Relaxed structures: C2/c YNbO4(010) on P42/mnm MgF2(100)

2 cells of YNbO4(010) on 4 of MgF2(100), with [101] along [01-1]; the film is strained by +4.7% and −0.8% in the plane and −1.1% along its normal. The learned potential PET-MAD placed the film on the substrate, for up to three pairs of terminations. DFT then relaxed up to 6 Å on each side of the interface, with the rest of the substrate held and the rest of the film rigid, and the same atoms of each slab alone.

The interface (64 F, 32 Mg, 16 Nb, 64 O and 16 Y atoms), relaxed in r2SCAN+rVV10:
192
Lattice="3.0267 4.5863 0 -9.08 4.5863 0 0 0 53.76" pbc="T T F"
F -3.028 1.638 7.122
F -0.001 1.638 7.122
F -6.054 6.224 7.122
F -3.028 6.224 7.122
Mg -1.514 2.237 8.104
Mg -7.567 6.823 8.104
Mg -4.541 6.823 8.104
Mg -1.514 6.823 8.104
F -6.054 3.308 8.951
F -3.027 3.308 8.951
F 0 3.308 8.951
F -6.054 7.894 8.951
F -1.514 0.953 9.564
F -7.567 5.539 9.564
F -4.541 5.539 9.564
F -1.514 5.539 9.564
Mg -0.001 0.003 10.442
Mg -6.054 4.589 10.442
Mg -3.027 4.589 10.442
Mg -0.001 4.589 10.442
F -4.54 3.659 11.33
F -1.514 3.659 11.33
F 1.513 3.659 11.33
F -4.54 8.246 11.33
F 0 1.375 11.851
F -6.053 5.961 11.851
F -3.027 5.961 11.851
F 0 5.961 11.851
Mg -4.54 2.293 12.751
Mg -1.513 2.293 12.751
Mg 1.513 2.293 12.751
Mg -4.54 6.88 12.751
F -6.053 3.198 13.656
F -3.027 3.198 13.656
F 0 3.198 13.656
F -6.053 7.784 13.656
F -1.513 0.905 14.14
F -7.567 5.491 14.14
F -4.54 5.491 14.14
F -1.513 5.491 14.14
Mg 0 0 15.045
Mg -6.053 4.586 15.045
Mg -3.027 4.586 15.045
Mg 0 4.586 15.045
F -4.54 3.682 15.95
F -1.513 3.682 15.95
F 1.513 3.682 15.95
F -4.54 8.268 15.95
F 0 1.388 16.433
F -6.053 5.975 16.433
F -3.027 5.975 16.433
F 0 5.975 16.433
Mg -4.54 2.293 17.338
Mg -1.513 2.293 17.338
Mg 1.513 2.293 17.338
Mg -4.54 6.88 17.338
F -6.053 3.198 18.243
F -3.027 3.198 18.243
F 0 3.198 18.243
F -6.053 7.784 18.243
F -1.513 0.905 18.726
F -7.567 5.491 18.726
F -4.54 5.491 18.726
F -1.513 5.491 18.726
Mg 0 0 19.631
Mg -6.053 4.586 19.631
Mg -3.027 4.586 19.631
Mg 0 4.586 19.631
F -4.54 3.702 20.549
F -1.522 3.708 20.547
F 1.522 3.675 20.56
F -4.538 8.261 20.576
F 0.013 1.4 21.015
F -6.063 5.971 21.028
F -3.048 6.003 20.993
F 0.016 6.005 21.002
Mg -4.561 2.316 21.896
Mg -1.488 2.327 21.914
Mg -7.551 6.832 21.991
Mg -4.566 6.824 21.985
F 0.037 3.237 22.8
F -3.045 3.112 22.908
F -6.049 7.732 22.942
F -6.082 3.085 22.95
F -1.538 5.429 23.145
F -1.432 0.974 23.305
F -7.573 5.346 23.344
F -4.579 5.278 23.261
Mg 0.005 4.754 24.051
Mg -2.986 4.6 24.202
Mg -0.012 0.024 24.312
Mg -6.076 4.424 24.375
F -1.414 3.723 25.067
F 1.392 3.824 25.117
F -2.948 6.204 25.285
F -6.026 6.058 25.351
O -4.3 3.933 25.701
O -0.191 5.824 25.846
O -4.655 8.381 25.763
O 0.113 1.492 25.921
Y -4.494 6.165 26.817
Nb -3.782 2.588 26.91
Y 0.001 3.631 26.862
Nb -8.282 4.927 27.164
O -2.11 3.139 27.752
O 2.107 4.215 27.839
O -2.379 6.657 27.826
O -6.58 5.554 27.899
O 0.182 2.025 28.548
O -4.307 4.458 28.495
O -0.181 5.312 28.538
O -4.649 7.77 28.51
Nb -1.555 1.412 29.272
Nb -5.959 3.796 29.275
Y -2.251 4.907 29.561
Y -6.777 7.187 29.602
O -2.176 2.736 30.412
O -2.313 7.068 30.439
O 2.181 4.768 30.463
O -6.668 5.021 30.482
O 0.691 2.47 31.289
O -3.849 4.763 31.289
O -0.639 5.035 31.29
O -5.179 7.328 31.29
Y -3.756 2.606 32.167
Y -8.296 4.899 32.167
Nb 0.027 3.752 32.454
Nb -4.513 6.045 32.454
O -1.657 3.122 33.217
O 1.707 4.387 33.215
O -6.197 5.415 33.217
O -2.833 6.68 33.215
O 0.613 1.973 33.922
O -3.928 4.266 33.922
O -0.563 5.534 33.924
O -5.103 7.827 33.924
Nb -2.243 4.897 34.683
Nb -6.783 7.19 34.683
Y -1.487 1.459 34.971
Y -6.027 3.752 34.971
O -1.58 3.616 35.85
O 1.633 3.888 35.848
O -6.12 5.909 35.85
O -2.907 6.181 35.848
O 0.118 1.595 36.691
O -4.422 3.888 36.691
O -0.066 5.909 36.69
O -4.606 8.203 36.69
Y 0.027 3.753 37.568
Y -4.513 6.046 37.568
Nb -3.756 2.606 37.855
Nb -8.296 4.899 37.855
O -2.077 3.24 38.615
O 2.127 4.268 38.618
O -6.617 5.534 38.615
O -2.413 6.562 38.618
O 0.194 2.095 39.325
O -4.346 4.388 39.325
O -0.144 5.413 39.323
O -4.684 7.706 39.323
Nb -1.487 1.457 40.084
Nb -6.027 3.751 40.084
Y -2.243 4.899 40.372
Y -6.783 7.192 40.372
O -2.151 2.741 41.249
O -6.691 5.034 41.249
O 2.203 4.763 41.251
O -2.337 7.056 41.251
O 0.693 2.459 42.126
O -3.847 4.752 42.126
O -0.642 5.045 42.125
O -5.182 7.338 42.125
Y -3.756 2.606 42.975
Y -8.296 4.899 42.975
Nb 0.026 3.752 43.276
Nb -4.514 6.045 43.276
O -1.686 3.121 43.974
O 1.736 4.386 43.974
O -6.226 5.414 43.974
O -2.804 6.679 43.974
O 0.555 2.045 44.824
O -3.985 4.338 44.824
O -0.504 5.464 44.823
O -5.044 7.757 44.823
Y -1.488 1.462 45.641
Y -6.028 3.755 45.641
Nb -2.244 4.902 45.584
Nb -6.784 7.195 45.584
O -1.891 3.457 46.641
O 1.95 4.057 46.641
O -6.431 5.75 46.641
O -2.59 6.351 46.641

The strained slab of C2/c YNbO4(010) alone (16 Nb, 64 O and 16 Y atoms), relaxed in r2SCAN+rVV10:
96
Lattice="3.0267 4.5863 0 -9.08 4.5863 0 0 0 34.56" pbc="T T F"
O 0.438 1.757 6.921
O -4.102 4.05 6.921
O -0.378 5.753 6.921
O -4.918 8.046 6.921
Y 0.03 3.755 7.904
Y -4.51 6.048 7.904
Nb -3.754 2.608 7.977
Nb -8.294 4.901 7.977
O -2.003 3.161 8.732
O 2.062 4.348 8.731
O -6.543 5.454 8.732
O -2.478 6.641 8.731
O 0.237 2.092 9.581
O -4.304 4.385 9.581
O -0.178 5.416 9.581
O -4.718 7.71 9.581
Nb -1.484 1.46 10.269
Nb -6.024 3.753 10.269
Y -2.24 4.9 10.576
Y -6.78 7.193 10.576
O -2.146 2.751 11.428
O 2.205 4.756 11.427
O -6.686 5.044 11.428
O -2.335 7.049 11.427
O 0.694 2.47 12.299
O -3.846 4.763 12.299
O -0.636 5.035 12.3
O -5.176 7.329 12.3
Y -3.753 2.607 13.177
Y -8.293 4.9 13.177
Nb 0.03 3.753 13.465
Nb -4.51 6.046 13.465
O -1.654 3.122 14.227
O 1.71 4.387 14.225
O -6.194 5.416 14.227
O -2.83 6.681 14.225
O 0.616 1.974 14.932
O -3.925 4.267 14.932
O -0.56 5.535 14.934
O -5.1 7.828 14.934
Nb -2.24 4.898 15.693
Nb -6.78 7.191 15.693
Y -1.484 1.46 15.981
Y -6.024 3.753 15.981
O -1.577 3.617 16.86
O 1.636 3.888 16.858
O -6.117 5.91 16.86
O -2.904 6.181 16.858
O 0.121 1.596 17.701
O -4.419 3.889 17.701
O -0.063 5.91 17.7
O -4.603 8.203 17.7
Y 0.03 3.753 18.578
Y -4.51 6.046 18.578
Nb -3.753 2.606 18.866
Nb -8.293 4.899 18.866
O -2.074 3.241 19.626
O 2.13 4.269 19.628
O -6.614 5.534 19.626
O -2.41 6.562 19.628
O 0.197 2.095 20.335
O -4.343 4.388 20.335
O -0.141 5.414 20.333
O -4.681 7.707 20.333
Nb -1.484 1.458 21.094
Nb -6.024 3.751 21.094
Y -2.24 4.899 21.382
Y -6.78 7.193 21.382
O -2.148 2.741 22.259
O 2.206 4.763 22.261
O -6.688 5.035 22.259
O -2.334 7.056 22.261
O 0.696 2.459 23.136
O -3.844 4.752 23.136
O -0.639 5.046 23.135
O -5.179 7.339 23.135
Y -3.753 2.606 23.985
Y -8.293 4.899 23.985
Nb 0.029 3.753 24.286
Nb -4.511 6.046 24.286
O -1.683 3.121 24.985
O 1.739 4.386 24.984
O -6.223 5.415 24.985
O -2.801 6.68 24.984
O 0.558 2.045 25.835
O -3.982 4.338 25.835
O -0.501 5.464 25.833
O -5.041 7.757 25.833
Nb -2.241 4.902 26.595
Nb -6.781 7.195 26.595
Y -1.485 1.462 26.651
Y -6.025 3.755 26.651
O -1.888 3.457 27.651
O 1.953 4.058 27.651
O -6.428 5.75 27.651
O -2.587 6.351 27.651
